Relaxed structures from a DFT study of Nb on Si's site at the Frank partial of vacancy type in Si (Fd-3m)

They can include metastable forms and reference structures, such as a clean host or a free molecule. Learned potentials proposed many of the starting structures, and made any amorphous part.

The defect in the perfect supercell (NbSi575, charge +1), relaxed in r2SCAN:
576
Lattice="20.0042 -18.8602 0 20.0042 18.8602 0 0 0 15.3993" pbc="T T T"
Si 22.22 -13.367 -0.001
Si 24.444 -12.579 0
Si 11.117 -10.225 -0.001
Si 17.773 -10.232 -0.002
Si 24.437 -10.223 0
Si 13.338 -9.437 -0.001
Si 19.994 -9.44 0
Si 26.661 -9.438 0.006
Si 13.337 -7.077 -0.001
Si 19.988 -7.08 0.001
Si 26.611 -7.084 0.005
Si 8.899 -6.286 -0.001
Si 15.557 -6.288 -0.001
Si 22.209 -6.292 0.004
Si 28.823 -6.315 0.037
Si 35.627 -3.967 0.01
Si 8.898 -3.927 0
Si 15.556 -3.929 0
Si 22.21 -3.935 0.002
Si 4.458 -3.14 0.001
Si 11.118 -3.138 -0.001
Si 17.776 -3.139 0
Si 24.43 -3.137 0.007
Si 4.452 -0.782 0
Si 11.116 -0.779 -0.001
Si 17.775 -0.78 0
Si 24.434 -0.781 0.001
Si 31.084 -0.82 0.004
Si 6.674 0.007 -0.001
Si 13.336 0.01 -0.001
Si 19.997 0.004 0.001
Si 26.652 0.007 0.001
Si 6.674 2.367 0
Si 13.337 2.37 -0.001
Si 20.001 2.361 0
Si 26.668 2.364 -0.001
Si 22.223 3.147 0.001
Si 28.892 3.141 -0.001
Si 8.896 3.16 -0.001
Si 15.556 3.163 -0.001
Si 8.901 5.522 0
Si 22.229 5.503 0
Si 28.896 5.498 -0.001
Si 17.787 6.293 -0.001
Si 24.451 6.289 0
Si 17.794 8.648 0
Si 24.457 8.646 0
Si 11.15 8.683 0.012
Si 20.017 9.431 0.001
Si 26.679 9.431 0
Si 20.026 11.787 0.002
Si 26.682 11.789 0
Si 15.641 12.554 0.046
Si 22.246 12.574 0.001
Si 22.243 14.932 0.002
Si 17.82 15.709 0.007
Si 28.779 -3.93 0.08
Si 18.889 -15.728 1.923
Si 18.888 -13.37 1.924
Si 25.56 -13.358 1.924
Si 14.448 -12.59 1.921
Si 21.11 -12.58 1.924
Si 14.447 -10.229 1.922
Si 21.108 -10.222 1.925
Si 27.786 -10.212 1.927
Si 10.008 -9.435 1.923
Si 16.667 -9.439 1.923
Si 23.331 -9.435 1.927
Si 30.008 -9.421 1.927
Si 10.009 -7.076 1.923
Si 16.664 -7.079 1.925
Si 23.317 -7.077 1.93
Si 30.03 -7.064 1.923
Si 12.229 -6.287 1.924
Si 18.884 -6.288 1.927
Si 25.538 -6.288 1.941
Si 32.258 -6.267 1.898
Si 5.567 -3.927 1.926
Si 12.227 -3.928 1.924
Si 18.883 -3.929 1.926
Si 25.537 -3.934 1.928
Si 32.225 -3.92 1.903
Si 34.469 -3.161 1.907
Si 7.788 -3.14 1.925
Si 14.447 -3.138 1.924
Si 21.106 -3.142 1.927
Si 1.111 -0.79 1.921
Si 7.784 -0.781 1.924
Si 14.445 -0.779 1.924
Si 21.106 -0.785 1.926
Si 34.45 -0.809 1.92
Si 27.774 -0.746 1.93
Si 3.334 0 1.923
Si 10.005 0.01 1.924
Si 16.665 0.011 1.924
Si 23.326 0.004 1.928
Si 30.004 0.001 1.932
Si 36.673 -0.016 1.92
Si 36.67 2.341 1.922
Si 3.333 2.356 1.923
Si 10.006 2.37 1.924
Si 16.666 2.371 1.924
Si 23.334 2.361 1.926
Si 30.005 2.357 1.923
Si 5.556 3.145 1.924
Si 18.891 3.148 1.925
Si 25.556 3.145 1.926
Si 32.234 3.116 1.914
Si 12.227 3.161 1.922
Si 12.231 5.522 1.923
Si 18.895 5.505 1.925
Si 25.563 5.503 1.924
Si 32.232 5.479 1.918
Si 7.779 6.291 1.925
Si 14.443 6.338 1.908
Si 21.119 6.289 1.925
Si 27.786 6.285 1.924
Si 21.125 8.645 1.926
Si 27.789 8.643 1.924
Si 14.438 8.712 1.893
Si 16.687 9.423 1.932
Si 23.347 9.431 1.925
Si 23.353 11.788 1.926
Si 18.932 12.569 1.937
Si 25.574 12.575 1.925
Si 18.918 14.923 1.933
Si 21.134 15.715 1.929
Si 27.744 -3.092 2.013
Si 16.725 11.767 1.956
Si 20.003 -16.509 3.848
Si 22.226 -15.72 3.849
Si 15.558 -13.369 3.849
Si 22.224 -13.363 3.849
Si 17.78 -12.581 3.849
Si 24.448 -12.575 3.85
Si 11.118 -10.226 3.847
Si 17.778 -10.223 3.849
Si 13.339 -9.437 3.848
Si 13.336 -7.077 3.848
Si 8.902 -6.288 3.849
Si 15.556 -6.288 3.849
Si 28.9 -6.29 3.848
Si 8.899 -3.928 3.849
Si 15.555 -3.928 3.85
Si 35.57 -3.937 3.845
Si 11.119 -3.139 3.849
Si 31.135 -3.13 3.845
Si 4.448 -0.784 3.849
Si 11.115 -0.779 3.849
Si 37.787 -0.794 3.847
Si 6.67 0.003 3.849
Si 13.335 0.011 3.849
Si 19.996 0.004 3.85
Si 33.347 -0.01 3.847
Si 33.343 2.346 3.848
Si 6.669 2.361 3.849
Si 13.335 2.371 3.848
Si 20 2.36 3.849
Si 8.891 3.15 3.849
Si 28.895 3.143 3.849
Si 35.565 3.133 3.848
Si 15.553 3.169 3.844
Si 8.893 5.508 3.85
Si 15.553 5.532 3.839
Si 22.229 5.503 3.85
Si 28.898 5.5 3.848
Si 11.115 6.298 3.849
Si 24.452 6.288 3.849
Si 31.124 6.274 3.845
Si 24.458 8.645 3.849
Si 13.342 9.449 3.846
Si 26.68 9.429 3.849
Si 13.342 11.801 3.84
Si 26.685 11.787 3.848
Si 15.573 12.568 3.849
Si 17.79 15.71 3.847
Si 20.005 18.855 3.848
Si 24.447 -10.218 3.85
Si 19.999 -9.434 3.85
Si 26.67 -9.43 3.851
Si 19.993 -7.076 3.852
Si 26.674 -7.074 3.851
Si 22.215 -6.288 3.855
Si 22.216 -3.932 3.85
Si 28.921 -3.935 3.869
Si 4.458 -3.142 3.852
Si 17.775 -3.136 3.851
Si 24.437 -3.137 3.86
Si 17.773 -0.777 3.851
Si 24.439 -0.781 3.852
Si 31.12 -0.78 3.853
Si 26.657 0.012 3.862
Si 26.67 2.368 3.852
Si 22.223 3.146 3.85
Si 17.786 6.286 3.852
Si 17.792 8.638 3.855
Si 11.121 8.655 3.85
Si 20.014 9.429 3.851
Si 20.031 11.785 3.859
Si 22.249 12.573 3.855
Si 22.242 14.93 3.854
Si 18.893 -15.723 5.774
Si 18.891 -13.365 5.774
Si 25.561 -13.359 5.774
Si 14.449 -12.582 5.774
Si 21.113 -12.577 5.774
Si 14.447 -10.223 5.774
Si 21.112 -10.22 5.774
Si 27.786 -10.213 5.775
Si 10.01 -9.438 5.774
Si 16.668 -9.435 5.774
Si 23.335 -9.433 5.775
Si 10.009 -7.078 5.774
Si 16.664 -7.076 5.774
Si 23.334 -7.076 5.775
Si 30.018 -7.069 5.775
Si 12.229 -6.288 5.774
Si 18.883 -6.286 5.775
Si 25.559 -6.289 5.775
Si 32.24 -6.278 5.775
Si 5.57 -3.928 5.774
Si 12.227 -3.928 5.774
Si 18.885 -3.928 5.775
Si 25.56 -3.932 5.775
Si 32.24 -3.925 5.775
Si 34.466 -3.15 5.775
Si 7.79 -3.141 5.774
Si 14.447 -3.138 5.774
Si 21.107 -3.14 5.775
Si 27.78 -3.136 5.775
Si 1.113 -0.789 5.774
Si 7.782 -0.782 5.774
Si 14.444 -0.777 5.775
Si 21.106 -0.783 5.775
Si 27.786 -0.779 5.775
Si 34.456 -0.795 5.774
Si 3.336 -0.001 5.774
Si 10.004 0.007 5.774
Si 16.662 0.018 5.775
Si 23.326 0.005 5.775
Si 30.007 0.007 5.774
Si 36.678 -0.007 5.774
Si 36.675 2.349 5.774
Si 3.334 2.356 5.774
Si 10.003 2.365 5.774
Si 16.661 2.381 5.775
Si 23.334 2.362 5.775
Si 30.007 2.362 5.774
Si 5.556 3.144 5.774
Si 18.89 3.144 5.775
Si 32.233 3.135 5.774
Si 12.224 3.155 5.775
Si 25.556 3.151 5.775
Si 12.227 5.513 5.775
Si 18.896 5.498 5.775
Si 25.563 5.507 5.774
Si 32.232 5.492 5.774
Si 7.779 6.29 5.775
Si 14.448 6.304 5.775
Si 21.118 6.286 5.775
Si 27.788 6.286 5.774
Si 21.125 8.642 5.774
Si 27.791 8.643 5.774
Si 14.451 8.66 5.775
Si 10.005 9.435 5.775
Si 16.678 9.431 5.775
Si 23.348 9.429 5.774
Si 16.68 11.786 5.775
Si 23.362 11.786 5.774
Si 18.905 12.571 5.774
Si 25.58 12.574 5.774
Si 18.899 14.927 5.774
Si 21.123 15.715 5.774
Si 20.003 -16.509 7.7
Si 22.226 -15.72 7.7
Si 15.558 -13.369 7.7
Si 22.224 -13.363 7.7
Si 17.78 -12.581 7.7
Si 24.448 -12.575 7.699
Si 11.118 -10.226 7.702
Si 17.778 -10.223 7.699
Si 24.447 -10.218 7.699
Si 13.339 -9.437 7.701
Si 19.999 -9.434 7.699
Si 26.67 -9.43 7.698
Si 13.336 -7.077 7.7
Si 19.993 -7.076 7.697
Si 26.674 -7.074 7.699
Si 8.902 -6.288 7.7
Si 15.556 -6.288 7.7
Si 22.214 -6.288 7.694
Si 28.899 -6.289 7.702
Si 8.899 -3.928 7.699
Si 15.555 -3.928 7.699
Si 22.216 -3.932 7.699
Si 28.921 -3.935 7.681
Si 35.57 -3.937 7.705
Si 4.458 -3.142 7.697
Si 11.119 -3.139 7.7
Si 17.775 -3.136 7.699
Si 24.438 -3.137 7.69
Si 31.135 -3.13 7.705
Si 4.448 -0.784 7.7
Si 11.115 -0.779 7.7
Si 17.773 -0.777 7.699
Si 24.439 -0.781 7.698
Si 31.12 -0.779 7.696
Si 37.787 -0.794 7.701
Si 6.67 0.003 7.7
Si 13.335 0.011 7.701
Si 19.996 0.004 7.7
Si 26.657 0.012 7.688
Si 33.347 -0.01 7.702
Si 33.343 2.346 7.701
Si 6.669 2.361 7.7
Si 13.335 2.371 7.701
Si 20 2.36 7.7
Si 26.67 2.368 7.698
Si 8.891 3.15 7.7
Si 22.223 3.146 7.7
Si 28.895 3.144 7.7
Si 35.565 3.133 7.7
Si 15.553 3.169 7.706
Si 8.893 5.508 7.699
Si 15.553 5.532 7.711
Si 22.229 5.503 7.7
Si 28.898 5.5 7.7
Si 11.115 6.298 7.7
Si 17.786 6.286 7.697
Si 24.452 6.288 7.7
Si 31.124 6.274 7.703
Si 17.792 8.638 7.695
Si 24.458 8.645 7.7
Si 11.121 8.655 7.699
Si 13.341 9.449 7.704
Si 20.014 9.429 7.698
Si 26.681 9.43 7.699
Si 13.341 11.802 7.71
Si 20.032 11.785 7.689
Si 26.685 11.788 7.7
Si 15.573 12.568 7.7
Si 22.249 12.573 7.693
Si 22.242 14.93 7.695
Si 17.79 15.71 7.702
Si 20.005 18.855 7.7
Si 27.744 -3.092 9.537
Si 18.889 -15.728 9.626
Si 18.888 -13.37 9.625
Si 25.56 -13.358 9.624
Si 14.448 -12.59 9.628
Si 21.11 -12.58 9.624
Si 14.447 -10.229 9.626
Si 21.108 -10.222 9.624
Si 27.786 -10.212 9.622
Si 10.008 -9.435 9.625
Si 16.667 -9.439 9.625
Si 23.331 -9.435 9.622
Si 30.008 -9.42 9.623
Si 10.009 -7.076 9.625
Si 16.664 -7.079 9.624
Si 23.317 -7.077 9.619
Si 30.03 -7.064 9.627
Si 12.229 -6.287 9.625
Si 18.884 -6.288 9.623
Si 25.538 -6.288 9.608
Si 5.567 -3.927 9.623
Si 12.227 -3.928 9.625
Si 18.884 -3.929 9.623
Si 25.537 -3.933 9.622
Si 32.226 -3.919 9.647
Si 34.47 -3.161 9.643
Si 7.788 -3.14 9.624
Si 14.447 -3.138 9.625
Si 21.106 -3.142 9.622
Si 1.111 -0.789 9.627
Si 7.784 -0.781 9.624
Si 14.445 -0.779 9.625
Si 21.106 -0.785 9.624
Si 34.449 -0.808 9.629
Si 27.774 -0.745 9.619
Si 3.334 0 9.626
Si 10.005 0.01 9.625
Si 16.665 0.011 9.625
Si 23.327 0.004 9.622
Si 30.004 0.001 9.617
Si 36.673 -0.016 9.629
Si 36.67 2.341 9.626
Si 3.333 2.357 9.625
Si 10.006 2.37 9.626
Si 16.666 2.371 9.626
Si 23.334 2.361 9.624
Si 30.005 2.357 9.626
Si 5.556 3.145 9.625
Si 18.891 3.148 9.625
Si 25.556 3.146 9.624
Si 32.235 3.116 9.634
Si 12.227 3.161 9.627
Si 12.231 5.522 9.626
Si 18.895 5.505 9.625
Si 25.563 5.503 9.625
Si 32.233 5.479 9.63
Si 7.779 6.291 9.624
Si 14.443 6.338 9.641
Si 21.119 6.289 9.624
Si 27.786 6.285 9.625
Si 21.125 8.645 9.623
Si 27.789 8.643 9.625
Si 16.687 9.423 9.618
Si 23.347 9.431 9.623
Si 16.725 11.768 9.593
Si 23.353 11.789 9.622
Si 18.932 12.569 9.611
Si 25.574 12.575 9.623
Si 18.918 14.924 9.616
Si 21.134 15.715 9.619
Si 32.258 -6.266 9.652
Si 14.438 8.712 9.656
Si 24.444 -12.579 11.549
Si 11.117 -10.225 11.55
Si 17.773 -10.232 11.55
Si 24.437 -10.223 11.549
Si 13.338 -9.437 11.55
Si 19.994 -9.44 11.549
Si 26.661 -9.438 11.543
Si 13.337 -7.077 11.549
Si 19.988 -7.08 11.548
Si 26.611 -7.085 11.545
Si 8.899 -6.286 11.549
Si 15.557 -6.288 11.549
Si 22.209 -6.292 11.546
Si 28.822 -6.315 11.513
Si 35.627 -3.967 11.539
Si 8.898 -3.927 11.549
Si 15.556 -3.929 11.549
Si 22.21 -3.935 11.548
Si 28.778 -3.931 11.47
Si 4.458 -3.14 11.548
Si 11.118 -3.138 11.549
Si 17.776 -3.139 11.549
Si 24.43 -3.137 11.543
Si 4.452 -0.782 11.549
Si 11.116 -0.779 11.549
Si 17.775 -0.78 11.549
Si 24.434 -0.781 11.549
Si 31.084 -0.819 11.545
Si 6.674 0.007 11.549
Si 13.336 0.01 11.55
Si 19.997 0.004 11.549
Si 26.653 0.007 11.549
Si 6.674 2.367 11.549
Si 20.001 2.361 11.549
Si 22.223 3.147 11.549
Si 8.901 5.522 11.549
Si 22.229 5.503 11.549
Si 24.452 6.289 11.549
Si 17.794 8.648 11.549
Si 24.457 8.646 11.549
Si 11.15 8.684 11.538
Si 20.017 9.431 11.548
Si 26.679 9.431 11.549
Si 20.027 11.787 11.547
Si 26.682 11.789 11.549
Si 15.641 12.554 11.504
Si 22.246 12.574 11.548
Si 22.243 14.932 11.547
Si 17.821 15.709 11.542
Si 19.999 -16.514 11.551
Si 22.222 -15.722 11.551
Si 15.551 -13.389 11.553
Si 22.22 -13.367 11.55
Si 17.772 -12.593 11.55
Si 31.157 -3.171 11.62
Si 37.781 -0.804 11.555
Si 33.326 -0.076 11.567
Si 33.334 2.3 11.562
Si 13.337 2.37 11.55
Si 26.668 2.364 11.55
Si 28.893 3.141 11.55
Si 35.551 3.106 11.555
Si 8.896 3.16 11.551
Si 15.556 3.163 11.55
Si 15.559 5.525 11.552
Si 28.896 5.498 11.55
Si 11.125 6.315 11.552
Si 17.787 6.293 11.55
Si 31.121 6.276 11.55
Si 13.342 9.563 11.595
Si 13.376 11.965 11.634
Si 19.999 18.853 11.554
Si 18.856 -15.77 13.474
Si 18.869 -13.4 13.474
Si 25.564 -13.349 13.474
Si 14.445 -12.589 13.474
Si 21.095 -12.599 13.474
Si 14.445 -10.229 13.474
Si 21.096 -10.237 13.474
Si 27.78 -10.19 13.474
Si 10.007 -9.434 13.474
Si 16.666 -9.439 13.474
Si 23.32 -9.446 13.474
Si 10.008 -7.075 13.474
Si 16.664 -7.079 13.474
Si 23.302 -7.089 13.474
Si 29.99 -7.093 13.475
Si 12.228 -6.287 13.474
Si 18.884 -6.289 13.474
Si 25.519 -6.3 13.475
Si 32.689 -5.467 13.475
Nb 30.205 -4.646 13.474
Si 5.567 -3.927 13.474
Si 12.227 -3.928 13.474
Si 18.884 -3.93 13.474
Si 25.512 -3.947 13.475
Si 34.374 -3.52 13.474
Si 7.788 -3.139 13.474
Si 14.447 -3.139 13.474
Si 21.106 -3.142 13.474
Si 27.715 -3.128 13.475
Si 34.345 -1.047 13.474
Si 1.118 -0.787 13.474
Si 7.785 -0.78 13.474
Si 14.446 -0.779 13.474
Si 21.105 -0.784 13.474
Si 27.773 -0.771 13.474
Si 36.584 -0.127 13.474
Si 3.34 0.003 13.474
Si 10.005 0.01 13.474
Si 16.666 0.011 13.474
Si 23.326 0.005 13.475
Si 30.001 -0.009 13.474
Si 30 2.349 13.474
Si 36.63 2.264 13.474
Si 3.338 2.361 13.474
Si 10.007 2.37 13.474
Si 16.667 2.371 13.474
Si 23.333 2.362 13.474
Si 18.892 3.148 13.474
Si 25.555 3.148 13.474
Si 32.227 3.119 13.474
Si 5.562 3.151 13.474
Si 12.227 3.16 13.474
Si 12.234 5.521 13.474
Si 18.896 5.504 13.474
Si 25.562 5.505 13.474
Si 32.229 5.481 13.474
Si 7.787 6.303 13.474
Si 14.45 6.322 13.474
Si 21.119 6.289 13.474
Si 27.785 6.286 13.474
Si 21.125 8.646 13.474
Si 27.788 8.644 13.474
Si 14.456 8.686 13.474
Si 10.028 9.411 13.474
Si 16.69 9.441 13.474
Si 23.347 9.431 13.474
Si 16.701 11.794 13.474
Si 23.353 11.789 13.474
Si 18.921 12.571 13.474
Si 25.573 12.576 13.474
Si 18.919 14.926 13.474
Si 21.136 15.716 13.474
Si 31.158 -3.171 15.328
Si 13.376 11.965 15.315
Si 19.999 -16.514 15.396
Si 22.222 -15.722 15.397
Si 15.551 -13.389 15.395
Si 17.772 -12.593 15.397
Si 37.781 -0.804 15.393
Si 33.326 -0.076 15.381
Si 33.334 2.3 15.385
Si 35.551 3.106 15.393
Si 15.559 5.525 15.397
Si 11.125 6.315 15.396
Si 31.121 6.276 15.397
Si 13.342 9.563 15.353
Si 19.999 18.853 15.394
